Crystal record: Ca4TeSF4 (C2/m)

This crystal was built from Ca2SF2 (P-3m1; itself a constructed crystal) by replacing 50% of the S by Se in an ordered pattern, then replacing Se by Te.

Our DFT code relaxed the cell in r2SCAN, with our DFT code's soft PAW datasets, plane waves to 500 eV, Gaussian smearing of 0.02 eV. That geometry also served for the hybrid HSE06 (our DFT code). A copy was also relaxed with PBEsol (our DFT code) and the machine-learned potential SevenNet-0.

Computing times, on virtual CPUs of a shared AMD EPYC server
Method | k-points | One run
r2SCAN (our DFT code) | 7×4×7 | 84 s on 1 CPU
PBEsol (our DFT code) | 7×4×7 | 52 s on 1 CPU
MS1 (VASP) | 7×4×7 | not given
r2SCAN+D3(BJ)-ATM (our DFT code) | 7×4×7 | 42 s on 1 CPU
HISS (our DFT code) | 4×3×4 | 56 s on 2 CPUs
HSE06 (our DFT code) | 4×3×4 | 56 s on 2 CPUs
SevenNet-0 | n/a | under 1 s on 1 CPU
One run is the wall time to compute the 10-atom cell from scratch, at fixed geometry with those k-points, plus any analysis of its bands, orbitals and charges, which differs between methods.

Spin-orbit coupling is left out of the properties listed below, though the crystal holds Te. The formation energy's elemental references include the S8 molecule.

The crystal is monoclinic (C2/m). Its primitive cell in POSCAR format:
Ca4TeSF4
1.0
0 -3.4874 -2.0135
0.132 -3.7245 6.4511
-6.6336 3.6692 -2.3283
F Te S Ca
4 1 1 4
Direct
0.6906 0.9795 0.3812
0.1997 0.5526 0.3994
0.3094 0.0205 0.6188
0.8003 0.4474 0.6006
0 0 0
0.5 0.5 0
0.8617 0.1976 0.7233
0.3699 0.6531 0.7399
0.1383 0.8024 0.2767
0.6301 0.3469 0.2601

Property | Method and value
Band gap (eV) | r2SCAN gives 2.61, HSE06 gives 3.13, PBEsol gives 2.18
Formation energy (eV/atom) | r2SCAN gives −3.317, PBEsol gives −3.050, SevenNet-0 gives −3.023
Volume per atom (Å³) | r2SCAN gives 19.69, PBEsol gives 19.16, SevenNet-0 gives 19.74
Mean static permittivity | r2SCAN gives 9.3, PBEsol gives 10.2
Bulk modulus (GPa) | PBEsol gives 44, SevenNet-0 gives 48
Harmonic-mean electron mass (m_e) | r2SCAN gives 0.626, PBEsol gives 0.593

In r2SCAN the gap is direct; the valence edge is mainly Te p; the conduction edge is mainly Ca s and Ca d.

At 0 K, r2SCAN finds no imaginary vibration at the zone centre.